Relaxed point defects in B4AsP3 (P63mc)

Each is one defect in a periodic cell, named by the atoms that it adds and removes. Nearby atoms may have rearranged, and its site needn't be the most stable one. Unless it was free, the lattice is the bulk crystal's, which may come from another functional.

One interstitial P atom (As12B48P37, charge +2, atomic moments summing to 0.5 μB), loosely relaxed in r2SCAN+rVV10:
97
Lattice="0 0 10.715 9.6864 5.5924 0 0 11.1848 0" pbc="T T T"
B 3.247 3.81 0.04
B 1.661 6.491 0.038
B 4.777 6.509 0.039
B 8.14 6.514 0.04
B 6.463 9.332 0.005
B 1.562 12.077 0.038
B 4.851 12.129 0.002
B 9.676 14.982 0.036
P 6.458 11.192 0.647
P 1.586 0.929 2.014
As 0.021 3.724 2.007
P 3.224 3.764 2.016
As 6.459 3.758 2.007
P 1.638 6.524 2.016
P 4.82 6.511 2.016
P 8.092 6.514 2.016
As 3.211 9.317 2.009
P 0.006 9.352 2.015
P 6.456 9.273 2.075
P 8.108 12.145 2.073
P 4.795 12.151 2.075
B 3.176 1.903 2.636
B 6.458 7.401 2.637
B 0.049 7.492 2.632
B 1.671 4.705 2.713
B 4.789 4.694 2.712
B 8.134 4.696 2.712
B 3.236 7.403 2.711
B 9.683 7.399 2.712
B 1.566 10.295 2.711
B 4.869 10.274 2.721
B 8.05 10.269 2.72
B 6.456 13.03 2.721
P 0.001 1.851 4.687
As 3.217 1.88 4.698
P 1.636 4.679 4.689
P 4.829 4.677 4.687
P 8.094 4.68 4.689
P 3.229 7.446 4.688
As 6.456 7.45 4.698
As 0.011 7.467 4.698
P 1.599 10.269 4.688
P 4.851 10.265 4.699
P 8.069 10.26 4.698
P 6.458 13.051 4.699
B 0.011 3.728 5.285
B 6.458 3.748 5.286
B 3.22 9.323 5.287
B 1.558 0.906 5.384
B 3.231 3.797 5.387
B 1.666 6.5 5.386
B 4.784 6.499 5.385
B 8.123 6.503 5.386
B -0.001 9.386 5.385
B 6.457 9.38 5.376
B 4.887 12.099 5.376
B 8.021 12.094 5.376
P 1.593 0.927 7.359
As 0.019 3.726 7.353
P 3.231 3.759 7.361
As 6.459 3.757 7.353
P 1.632 6.52 7.362
P 4.82 6.52 7.36
P 8.092 6.523 7.36
As 3.211 9.319 7.354
P 6.459 9.336 7.354
P 4.85 12.122 7.354
P 8.061 12.118 7.355
P 9.685 14.942 7.361
B 3.221 1.876 7.954
B 0.007 7.468 7.957
B 6.457 7.455 7.954
B 4.889 10.286 8.021
B 8.034 10.281 8.017
B 6.457 13.013 8.016
B 0.003 1.809 8.063
B 1.673 4.699 8.064
B 4.793 4.7 8.063
B 8.129 4.704 8.063
B 3.228 7.404 8.063
B 1.562 10.29 8.063
P 0.019 1.833 10.039
As 3.184 1.905 10.019
P 1.659 4.677 10.039
P 4.823 4.7 10.038
P 8.102 4.702 10.039
P 3.22 7.437 10.039
As 6.46 7.412 10.019
As 0.041 7.487 10.023
P 4.756 10.21 9.973
P 8.182 10.197 9.97
P 1.588 10.266 10.038
P 6.459 13.183 9.968
B 0.069 3.695 10.648
B 6.458 3.814 10.648
B 3.175 9.296 10.655
B 8.057 12.118 10.705

One interstitial As atom (As13B48P36, charge +1), loosely relaxed in r2SCAN+rVV10:
97
Lattice="0 0 10.715 9.6864 5.5924 0 0 11.1848 0" pbc="T T T"
B 4.785 6.479 0.011
B 8.104 6.474 0.001
B 1.55 12.075 0.002
B 4.884 12.077 0.011
B 8.009 12.065 0.005
B 9.679 14.957 0.003
P 3.319 3.69 1.941
P 1.692 6.615 1.939
P 8.04 6.44 1.977
P 4.827 6.495 1.99
As 9.475 9.128 1.953
P 6.345 9.299 1.965
As 3.211 9.356 1.97
P 1.577 12.076 1.981
P 4.845 12.098 1.988
P 8.032 12.064 1.985
As 6.489 14.869 1.972
P 9.677 14.909 1.979
B 6.435 7.426 2.588
B 3.207 13.026 2.593
B 9.684 13.024 2.594
B 4.866 4.652 2.68
B 9.629 7.269 2.691
B 3.273 7.473 2.681
B 7.852 10.224 2.681
B 1.545 10.26 2.688
B 4.844 10.292 2.691
B 6.448 12.967 2.689
B 8.119 15.819 2.691
B 2.196 4.963 2.754
As 0.381 4.78 3.851
P 2.395 5.008 4.609
As 3.2 1.854 4.658
P 4.957 4.628 4.671
P 9.599 7.336 4.659
As 6.432 7.428 4.662
P 3.278 7.556 4.667
P 7.781 10.186 4.716
P 1.568 10.257 4.666
P 4.782 10.285 4.667
P 6.44 13.016 4.668
As 9.675 13.022 4.673
P 8.099 15.8 4.667
B 9.352 9.141 5.26
B 3.197 9.392 5.279
B 6.524 14.871 5.282
B 1.525 0.902 5.366
B 3.415 3.704 5.434
B 8.066 6.419 5.37
B 4.79 6.479 5.364
B 1.756 6.634 5.412
B 6.265 9.323 5.404
B 7.965 12.041 5.378
B 4.868 12.089 5.364
B 9.683 14.956 5.377
P 1.581 0.915 7.343
P 4.823 6.5 7.344
P 8.069 6.493 7.344
As 3.212 9.33 7.345
As 9.67 9.314 7.295
P 4.847 12.097 7.344
P 8.037 12.089 7.35
As 6.47 14.892 7.348
P 9.679 14.92 7.347
P 3.259 3.724 7.375
P 1.644 6.53 7.362
P 6.413 9.314 7.362
B 9.677 13.036 7.944
B 1.669 4.681 8.003
B 3.242 7.406 8.047
B 6.446 7.435 7.951
B 9.671 7.396 8.028
B 1.55 10.275 8.046
B 8.007 10.258 8.028
B 3.222 13.028 7.951
B 6.447 12.976 8.049
B 8.123 15.859 8.049
B 4.812 4.678 8.053
B 4.874 10.279 8.053
P 1.635 4.663 10.018
P 4.843 4.658 10.021
P 3.24 7.443 10.015
As 6.446 7.436 10.017
P 9.674 7.423 10.017
P 8.038 10.244 10.016
P 1.588 10.252 10.018
P 4.844 10.259 10.019
As 3.224 13.026 10.017
P 6.451 13.016 10.023
As 9.676 13.037 10.018
P 8.087 15.838 10.018
B 3.217 9.323 10.62
B 9.681 9.317 10.605
B 6.463 14.893 10.622
B 3.241 3.765 10.693
B 1.673 6.504 10.691
B 6.426 9.356 10.709

One interstitial As atom (As13B48P36, charge +3), loosely relaxed in r2SCAN+rVV10:
97
Lattice="0 0 10.715 9.6864 5.5924 0 0 11.1848 0" pbc="T T T"
B 3.23 3.799 0.004
B 1.66 6.495 0.014
B 4.792 6.493 0.017
B 8.116 6.496 0.015
B 8.022 12.085 0.018
P 1.488 0.969 1.92
As 3.218 9.175 1.894
P 4.971 12.165 1.915
As 6.461 3.736 1.988
P 3.229 3.805 1.975
P 1.616 6.499 1.989
P 4.835 6.501 1.992
P 8.069 6.509 1.989
P 6.517 9.296 1.965
As 9.684 9.329 1.989
P 8.065 12.099 1.994
P 9.625 14.888 1.963
B 3.229 1.945 2.577
B 6.454 7.441 2.609
B 9.684 13.035 2.609
B 1.657 4.686 2.708
B 4.806 4.688 2.708
B 8.119 4.692 2.705
B 3.226 7.332 2.72
B 9.638 7.421 2.713
B 1.471 10.239 2.671
B 4.993 10.248 2.663
B 8.034 10.282 2.707
B 6.507 13.018 2.717
As 3.242 11.16 3.414
P 1.62 4.692 4.683
P 4.846 4.692 4.683
P 8.07 4.674 4.682
P 3.228 7.414 4.687
As 6.465 7.447 4.677
P 9.667 7.452 4.685
P 8.084 10.263 4.683
P 6.479 13.046 4.686
As 9.675 13.039 4.678
As 3.231 2.004 4.791
P 1.498 10.208 4.761
P 4.963 10.212 4.772
B 0.011 3.735 5.29
B 6.45 3.736 5.29
B 3.224 9.276 5.3
B 1.527 0.919 5.399
B 3.231 3.906 5.425
B 1.648 6.506 5.384
B 4.802 6.504 5.386
B 8.115 6.491 5.382
B 6.542 9.336 5.417
B 4.927 12.109 5.402
B 8.021 12.078 5.386
B 9.604 14.929 5.414
P 1.588 0.93 7.375
As 0.003 3.734 7.358
As 6.456 3.734 7.357
P 3.231 3.774 7.387
P 1.621 6.517 7.359
P 4.832 6.517 7.36
P 8.08 6.517 7.358
As 3.227 9.317 7.372
P 6.479 9.329 7.381
P 4.867 12.118 7.378
P 8.059 12.105 7.361
P 9.665 14.92 7.377
B 3.229 1.874 7.952
B 3.228 7.39 8.043
B 9.674 7.408 8.049
B -0.001 7.452 7.964
B 6.458 7.452 7.965
B 1.556 10.28 8.04
B 4.903 10.282 8.04
B 6.471 13.001 8.049
B 1.66 4.697 8.061
B 4.805 4.696 8.063
B 8.116 4.697 8.057
B 8.034 10.285 8.061
As 3.229 1.88 10.022
P 1.627 4.675 10.032
P 4.839 4.673 10.033
P 8.084 4.676 10.029
As 0 7.45 10.029
P 3.23 7.419 10.017
As 6.458 7.449 10.028
P 9.67 7.45 10.023
P 1.587 10.256 10.015
P 4.875 10.257 10.017
P 8.067 10.265 10.031
P 6.477 13.043 10.021
B 0.001 3.731 10.636
B 6.459 3.731 10.635
B 3.227 9.317 10.566
B 1.556 0.905 10.679
B 6.471 9.37 10.713
B 4.899 12.094 10.676
B 9.674 14.962 10.711

One interstitial As atom (As13B48P36, charge -1), loosely relaxed in r2SCAN+rVV10:
97
Lattice="0 0 10.715 9.6864 5.5924 0 0 11.1848 0" pbc="T T T"
B 3.242 3.795 0.041
B 1.652 6.49 0.035
B 4.758 6.525 0.012
B 4.895 12.112 0.034
B 8.023 12.088 0.037
B 1.559 0.925 0.075
B 9.678 14.978 0.072
P 7.11 6.442 1.431
As 0.021 3.684 2.014
P 3.281 3.73 2.019
P 1.637 6.437 2.012
P 4.698 6.56 2.016
As 3.265 9.303 2.013
P 6.424 9.41 1.981
P 4.922 12.132 2.013
P 8.084 12.075 2.015
As 6.527 14.932 2.025
As 9.019 5.971 2.076
P 0.105 9.132 2.055
P 1.794 12.129 2.053
B 0.06 7.297 2.624
B 6.225 7.621 2.577
B 3.376 13.063 2.63
B 1.712 4.641 2.709
B 4.825 4.712 2.707
B 3.142 7.387 2.719
B 1.637 10.248 2.728
B 8.041 10.25 2.696
B 4.898 10.334 2.697
B 6.512 12.978 2.71
B 0.306 1.872 2.868
B 8.288 15.501 2.918
As 6.479 7.447 4.621
P 1.665 4.652 4.693
P 4.857 4.659 4.68
As 0.038 7.412 4.695
P 3.229 7.431 4.681
P 1.635 10.249 4.704
P 8.084 10.249 4.674
P 4.879 10.267 4.671
As 3.283 13.045 4.698
P 6.489 13.017 4.687
P 0.079 1.857 4.758
P 8.138 15.769 4.776
B 0.028 3.735 5.32
B 4.802 6.485 5.347
B 8.156 6.474 5.337
B 3.253 9.312 5.296
B 6.476 9.379 5.342
B 6.469 14.888 5.323
B 3.26 3.777 5.398
B 1.688 6.469 5.404
B 0.061 9.334 5.433
B 1.617 12.071 5.426
B 4.927 12.081 5.397
B 8.042 12.071 5.39
P 4.807 6.517 7.314
P 8.082 6.523 7.329
P 6.455 9.365 7.306
As 0.014 3.741 7.377
P 3.245 3.749 7.378
P 1.633 6.507 7.374
P 0.034 9.322 7.391
As 3.234 9.326 7.369
P 1.62 12.102 7.393
P 4.871 12.114 7.37
P 8.065 12.104 7.369
As 6.457 14.903 7.377
B 6.407 7.497 7.827
B 0.01 7.442 7.984
B 3.248 13.055 7.983
B 8.138 15.861 8.033
B 0.012 1.815 8.055
B 1.683 4.689 8.083
B 4.809 4.701 8.073
B 3.224 7.403 8.054
B 1.579 10.283 8.11
B 4.9 10.293 8.054
B 8.027 10.278 8.062
B 6.469 12.987 8.077
As 6.343 7.561 9.842
P 8.085 4.695 10
P 3.2 7.449 10.031
P 9.666 7.462 10.039
P 4.852 10.297 10.034
P 8.058 10.274 10.041
As 3.231 1.883 10.051
P 1.639 4.67 10.058
P 4.839 4.69 10.06
P 1.6 10.274 10.095
P 6.467 13.043 10.054
As 9.682 13.05 10.051
B 7.968 6.605 10.463
B -0.001 3.733 10.653
B 6.479 3.746 10.658
B 3.231 9.329 10.654
B 6.438 9.421 10.711

One interstitial As atom (As13B48P36, charge +2, atomic moments summing to 0.5 μB), loosely relaxed in r2SCAN+rVV10:
97
Lattice="0 0 10.715 9.6864 5.5924 0 0 11.1848 0" pbc="T T T"
B 3.228 3.805 0.011
B 1.658 6.495 0.022
B 4.793 6.493 0.021
B 8.115 6.496 0.019
B 6.474 9.369 0.001
B 8.022 12.085 0.02
B 9.671 14.962 -0.001
P 1.495 0.998 1.917
As 3.227 9.166 1.901
P 4.968 12.19 1.908
As -0.001 3.744 1.991
As 6.458 3.742 1.991
P 3.226 3.83 1.983
P 1.611 6.507 1.998
P 4.841 6.504 1.995
P 8.065 6.511 1.994
P 6.526 9.297 1.969
P 8.069 12.103 1.996
P 9.62 14.894 1.967
B 3.245 1.952 2.539
B 6.458 7.444 2.61
B 0.001 7.452 2.611
B 1.653 4.701 2.709
B 4.808 4.701 2.705
B 8.117 4.698 2.706
B 3.228 7.325 2.724
B 9.632 7.428 2.704
B 1.443 10.247 2.681
B 5.024 10.264 2.659
B 8.04 10.288 2.705
B 6.512 13.022 2.702
As 3.232 11.125 3.34
P 1.623 4.686 4.684
P 4.838 4.686 4.682
P 8.068 4.671 4.686
P 3.228 7.414 4.693
P 9.671 7.447 4.682
As 6.465 7.452 4.68
P 8.084 10.26 4.683
P 6.474 13.04 4.68
As 9.676 13.045 4.682
As 3.231 1.967 4.771
P 1.505 10.204 4.764
P 4.949 10.212 4.768
B 0.011 3.732 5.287
B 6.446 3.733 5.285
B 3.223 9.274 5.307
B 1.527 0.908 5.405
B 3.229 3.877 5.414
B 1.648 6.501 5.385
B 4.802 6.499 5.386
B 8.113 6.491 5.38
B 6.537 9.346 5.416
B 4.924 12.1 5.408
B 8.021 12.078 5.382
B 9.603 14.936 5.421
P 1.586 0.927 7.376
As 0.002 3.731 7.356
As 6.455 3.732 7.353
P 3.229 3.77 7.38
P 1.621 6.517 7.36
P 4.831 6.515 7.361
P 8.082 6.514 7.357
As 3.227 9.306 7.375
P 6.479 9.327 7.379
P 4.868 12.115 7.377
P 8.057 12.104 7.358
P 9.663 14.918 7.379
B 3.228 1.872 7.955
B 6.46 7.45 7.966
B 1.557 10.276 8.046
B 4.903 10.278 8.045
B 9.683 13.042 7.967
B 1.659 4.696 8.062
B 4.803 4.693 8.062
B 8.115 4.694 8.06
B 3.228 7.385 8.054
B 9.674 7.406 8.053
B 8.033 10.283 8.061
B 6.472 13.001 8.051
As 3.231 1.878 10.026
P 1.628 4.676 10.033
P 4.836 4.674 10.033
P 8.081 4.677 10.031
As 0 7.449 10.032
P 3.229 7.42 10.024
As 6.459 7.449 10.03
P 9.67 7.449 10.024
P 1.586 10.258 10.021
P 4.878 10.26 10.022
P 8.07 10.266 10.032
P 6.48 13.044 10.02
B 0.002 3.732 10.639
B 6.457 3.733 10.637
B 3.228 9.317 10.575
B 1.551 0.906 10.68
B 4.908 12.098 10.675

P in place of one B atom (As12B47P37, charge +2), loosely relaxed in r2SCAN+rVV10:
96
Lattice="0 0 10.715 9.6864 5.5924 0 0 11.1848 0" pbc="T T T"
B 3.241 3.782 0.018
B 1.666 6.508 0.018
B 4.791 6.494 0.02
B 8.111 6.49 0.017
B 0 9.376 0.019
B 6.447 9.374 0.018
B 1.57 12.079 0.017
B 4.891 12.089 0.019
B 8.017 12.097 0.019
As 0.001 3.729 2.012
P 3.246 3.74 1.991
As 6.459 3.728 1.992
P 1.633 6.534 1.991
P 4.825 6.514 1.998
P 8.072 6.506 1.99
P 0 9.338 1.997
As 3.229 9.322 1.992
P 6.442 9.333 1.991
P 1.61 12.097 1.99
P 4.858 12.11 1.997
P 8.052 12.124 1.992
B 0.001 7.458 2.6
B 6.456 7.456 2.598
B 3.23 13.049 2.599
B 0 1.788 2.665
B 1.686 4.701 2.665
B 4.804 4.69 2.697
B 3.235 7.406 2.696
B 1.569 10.275 2.696
B 4.89 10.285 2.695
B 8.008 10.29 2.666
B 6.455 12.997 2.697
B 8.124 15.87 2.696
P 1.79 4.761 4.628
P 9.685 7.263 4.628
P 7.908 10.347 4.628
P 4.854 4.675 4.676
As 0.001 7.459 4.669
P 3.247 7.456 4.675
As 6.453 7.454 4.668
P 1.607 10.24 4.675
P 4.841 10.27 4.675
As 3.232 13.048 4.669
P 6.444 13.048 4.676
P 8.087 15.835 4.675
P 0.003 3.729 5.304
B 6.457 3.729 5.293
B 3.228 9.32 5.292
B 3.267 3.776 5.392
B 1.674 6.534 5.392
B 4.792 6.495 5.384
B 8.09 6.471 5.391
B 0 9.373 5.383
B 6.421 9.365 5.392
B 1.588 12.06 5.391
B 4.888 12.091 5.383
B 8.01 12.122 5.393
P 3.243 3.743 7.369
As 6.458 3.728 7.362
P 1.634 6.53 7.369
P 4.827 6.515 7.362
P 8.076 6.507 7.368
P 0 9.337 7.361
As 3.23 9.321 7.361
P 6.445 9.335 7.369
P 1.606 12.097 7.368
P 4.857 12.11 7.361
P 8.051 12.12 7.37
As 0.001 3.728 7.56
B 0.001 7.46 7.966
B 6.455 7.455 7.965
B 3.232 13.048 7.965
B 0 1.767 8.078
B 1.703 4.711 8.078
B 4.803 4.692 8.062
B 3.237 7.404 8.062
B 1.567 10.274 8.061
B 4.89 10.287 8.061
B 7.991 10.3 8.078
B 6.452 12.996 8.062
B 8.126 15.869 8.062
P 4.837 4.671 10.038
P 3.235 7.444 10.038
As 0.001 7.458 10.036
As 6.456 7.456 10.036
P 1.602 10.255 10.038
P 4.856 10.266 10.038
As 3.231 13.048 10.036
P 6.454 13.036 10.039
P 8.09 15.85 10.039
P 0.001 1.832 10.061
P 1.648 4.679 10.061
P 8.046 10.269 10.061
B 0.001 3.729 10.645
B 6.458 3.728 10.638
B 3.229 9.321 10.638

P in place of one B atom (As12B47P37, charge +1, atomic moments summing to 0.4 μB), loosely relaxed in r2SCAN+rVV10:
96
Lattice="0 0 10.715 9.6864 5.5924 0 0 11.1848 0" pbc="T T T"
B 3.238 3.783 0.019
B 1.665 6.505 0.019
B 4.792 6.495 0.022
B 8.114 6.49 0.019
B 0 9.377 0.022
B 6.449 9.376 0.02
B 1.571 12.079 0.019
B 4.892 12.089 0.023
B 8.017 12.097 0.02
P 3.245 3.743 1.993
As 6.456 3.731 1.997
P 1.634 6.531 1.994
P 4.828 6.516 2.001
P 8.078 6.503 1.994
P 0.001 9.337 2.001
As 3.231 9.319 1.998
P 6.443 9.339 1.995
P 1.613 12.091 1.993
P 4.858 12.11 2.003
P 8.049 12.127 1.994
As 9.681 9.316 2.058
B 0.002 7.458 2.603
B 6.462 7.459 2.602
B 3.231 13.049 2.603
B 0.009 1.758 2.685
B 1.696 4.707 2.677
B 4.802 4.694 2.699
B 3.237 7.403 2.699
B 1.572 10.272 2.7
B 4.89 10.285 2.699
B 7.989 10.311 2.685
B 6.455 13.002 2.7
B 8.124 15.869 2.699
P 0.032 1.591 4.635
P 1.804 4.768 4.634
P 7.852 10.416 4.636
P 4.852 4.682 4.677
As 0 7.46 4.676
P 3.253 7.453 4.678
As 6.469 7.463 4.674
P 1.62 10.224 4.677
P 4.835 10.267 4.678
As 3.233 13.046 4.676
P 6.436 13.069 4.677
P 8.082 15.83 4.678
P 9.667 9.309 5.218
B 6.451 3.736 5.285
B 3.233 9.311 5.285
B 3.27 3.783 5.39
B 1.682 6.533 5.39
B 4.797 6.498 5.38
B 8.099 6.455 5.389
B 0.001 9.374 5.378
B 6.41 9.381 5.391
B 1.609 12.022 5.395
B 4.89 12.091 5.378
B 7.987 12.16 5.396
P 3.239 3.746 7.365
As 6.456 3.729 7.356
P 1.634 6.525 7.365
P 4.826 6.515 7.359
P 8.08 6.505 7.364
P 0.001 9.337 7.358
As 3.23 9.319 7.356
P 6.445 9.339 7.365
P 1.607 12.092 7.366
P 4.858 12.109 7.358
P 8.046 12.123 7.367
As 9.685 9.32 7.492
B 0.001 7.46 7.962
B 6.457 7.456 7.96
B 3.232 13.048 7.962
B 0.003 1.777 8.068
B 1.69 4.704 8.07
B 4.801 4.692 8.06
B 3.235 7.402 8.061
B 1.568 10.272 8.062
B 4.89 10.287 8.062
B 7.999 10.297 8.069
B 6.451 12.998 8.064
B 8.126 15.869 8.061
P 4.836 4.672 10.038
P 3.235 7.443 10.038
As 0.001 7.459 10.035
As 6.457 7.456 10.034
P 1.603 10.254 10.038
P 4.857 10.265 10.039
As 3.233 13.048 10.035
P 6.454 13.037 10.04
P 8.09 15.851 10.039
P 0.002 1.837 10.059
P 1.64 4.675 10.06
P 8.051 10.267 10.06
B 6.457 3.729 10.641
B 3.23 9.319 10.642
B 9.685 9.319 10.667

As in place of one B atom (As13B47P36, charge +2), loosely relaxed in r2SCAN+rVV10:
96
Lattice="0 0 10.715 9.6864 5.5924 0 0 11.1848 0" pbc="T T T"
B 3.245 3.78 0.019
B 1.667 6.512 0.018
B 4.79 6.494 0.019
B 8.108 6.487 0.018
B 0 9.376 0.017
B 6.443 9.374 0.019
B 1.573 12.075 0.018
B 4.891 12.09 0.018
B 8.015 12.101 0.019
As 0.001 3.728 2.024
P 3.251 3.74 1.987
As 6.459 3.729 1.99
P 1.635 6.538 1.987
P 4.826 6.515 1.997
P 8.07 6.502 1.986
P 0 9.337 1.996
As 3.23 9.322 1.989
P 6.438 9.333 1.987
P 1.613 12.092 1.987
P 4.858 12.11 1.996
P 8.05 12.128 1.988
B 3.23 1.864 2.598
B 0.001 7.458 2.598
B 6.457 7.457 2.598
B 0 1.776 2.658
B 1.696 4.707 2.658
B 4.806 4.69 2.697
B 3.236 7.408 2.696
B 1.57 10.272 2.695
B 4.888 10.286 2.695
B 7.998 10.296 2.659
B 6.453 13 2.696
B 8.123 15.868 2.695
P 1.845 4.792 4.612
P 9.685 7.202 4.612
P 7.855 10.377 4.612
As 3.228 1.865 4.667
P 4.866 4.677 4.676
As 0.001 7.456 4.667
P 3.255 7.466 4.675
As 6.457 7.457 4.667
P 1.611 10.227 4.675
P 4.83 10.273 4.675
P 6.435 13.058 4.676
P 8.083 15.825 4.675
As 0.005 3.73 5.317
B 6.457 3.73 5.293
B 3.228 9.319 5.292
B 3.284 3.78 5.39
B 1.686 6.546 5.39
B 4.796 6.497 5.383
B 8.086 6.456 5.39
B 0 9.369 5.381
B 6.406 9.371 5.391
B 1.591 12.043 5.389
B 4.885 12.094 5.382
B 7.997 12.133 5.391
P 3.243 3.744 7.369
As 6.458 3.728 7.36
P 1.634 6.528 7.368
P 4.827 6.515 7.36
P 8.077 6.506 7.368
P 0 9.336 7.359
As 3.23 9.32 7.36
P 6.445 9.336 7.369
P 1.605 12.096 7.368
P 4.857 12.11 7.359
P 8.05 12.118 7.37
As 0.001 3.725 7.626
B 0.001 7.46 7.963
B 6.454 7.455 7.963
B 3.232 13.047 7.963
B 0 1.76 8.092
B 1.706 4.713 8.091
B 4.803 4.693 8.061
B 3.237 7.403 8.061
B 1.567 10.272 8.06
B 4.89 10.287 8.06
B 7.987 10.302 8.091
B 6.451 12.996 8.061
B 8.126 15.868 8.061
P 4.838 4.672 10.036
P 3.236 7.445 10.036
As 0.001 7.458 10.034
As 6.456 7.456 10.034
P 1.602 10.253 10.036
P 4.855 10.266 10.036
As 3.231 13.048 10.034
P 6.453 13.037 10.037
P 8.09 15.849 10.037
P 0.001 1.825 10.072
P 1.653 4.682 10.072
P 8.041 10.272 10.072
B 6.458 3.729 10.636
B 3.229 9.321 10.635
B 0.001 3.728 10.655

As in place of one B atom (As13B47P36, charge +1, atomic moments summing to 0.5 μB), loosely relaxed in r2SCAN+rVV10:
96
Lattice="0 0 10.715 9.6864 5.5924 0 0 11.1848 0" pbc="T T T"
B 3.244 3.782 0.02
B 1.668 6.511 0.021
B 4.791 6.495 0.022
B 8.109 6.486 0.019
B 0 9.377 0.021
B 6.443 9.374 0.02
B 1.574 12.075 0.019
B 4.891 12.089 0.022
B 8.015 12.102 0.021
P 3.251 3.741 1.99
As 6.456 3.729 1.994
P 1.636 6.537 1.991
P 4.826 6.515 2.001
P 8.072 6.499 1.988
P 0 9.338 2.001
As 3.23 9.32 1.994
P 6.436 9.335 1.99
P 1.616 12.089 1.987
P 4.858 12.11 2.002
P 8.048 12.131 1.99
As 9.684 9.316 2.06
B 0.001 7.458 2.603
B 6.459 7.458 2.601
B 3.231 13.049 2.603
B 0.005 1.747 2.67
B 1.71 4.715 2.67
B 4.805 4.692 2.699
B 3.238 7.407 2.699
B 1.572 10.271 2.699
B 4.886 10.285 2.698
B 7.978 10.313 2.671
B 6.453 13.002 2.7
B 8.121 15.866 2.698
P 0.019 1.524 4.606
P 1.877 4.81 4.613
P 7.789 10.437 4.608
As 3.23 1.864 4.675
P 4.868 4.68 4.678
As 0.001 7.456 4.676
P 3.259 7.467 4.679
As 6.466 7.462 4.673
P 1.62 10.219 4.677
P 4.822 10.27 4.678
P 6.432 13.071 4.677
P 8.077 15.818 4.678
As 9.673 9.311 5.244
B 6.454 3.732 5.286
B 3.23 9.316 5.285
B 3.292 3.786 5.39
B 8.089 6.438 5.388
B 1.695 6.55 5.39
B 4.798 6.499 5.379
B 0 9.371 5.378
B 6.391 9.381 5.39
B 1.607 12.017 5.392
B 4.886 12.093 5.377
B 7.982 12.16 5.394
P 3.24 3.748 7.367
As 6.457 3.729 7.356
P 1.636 6.525 7.367
P 4.825 6.515 7.357
P 8.081 6.506 7.365
P 0.001 9.337 7.356
As 3.23 9.32 7.355
P 6.446 9.339 7.366
P 1.604 12.094 7.366
P 4.858 12.11 7.357
P 8.047 12.119 7.368
As 0.003 3.728 7.565
B 0.001 7.461 7.961
B 6.455 7.455 7.959
B 3.233 13.048 7.96
B 0.002 1.772 8.085
B 1.698 4.708 8.088
B 4.802 4.692 8.061
B 3.236 7.403 8.061
B 1.569 10.273 8.061
B 4.891 10.287 8.061
B 7.997 10.298 8.085
B 6.452 12.998 8.062
B 8.126 15.869 8.061
P 4.838 4.672 10.037
P 3.236 7.445 10.037
As 0.001 7.46 10.034
As 6.456 7.456 10.033
P 1.603 10.253 10.036
P 4.855 10.266 10.036
As 3.233 13.048 10.033
P 6.453 13.038 10.037
P 8.09 15.849 10.037
P 0.002 1.829 10.07
P 1.648 4.68 10.072
P 8.045 10.271 10.07
B 6.457 3.729 10.639
B 3.23 9.32 10.639
B 0 3.728 10.67
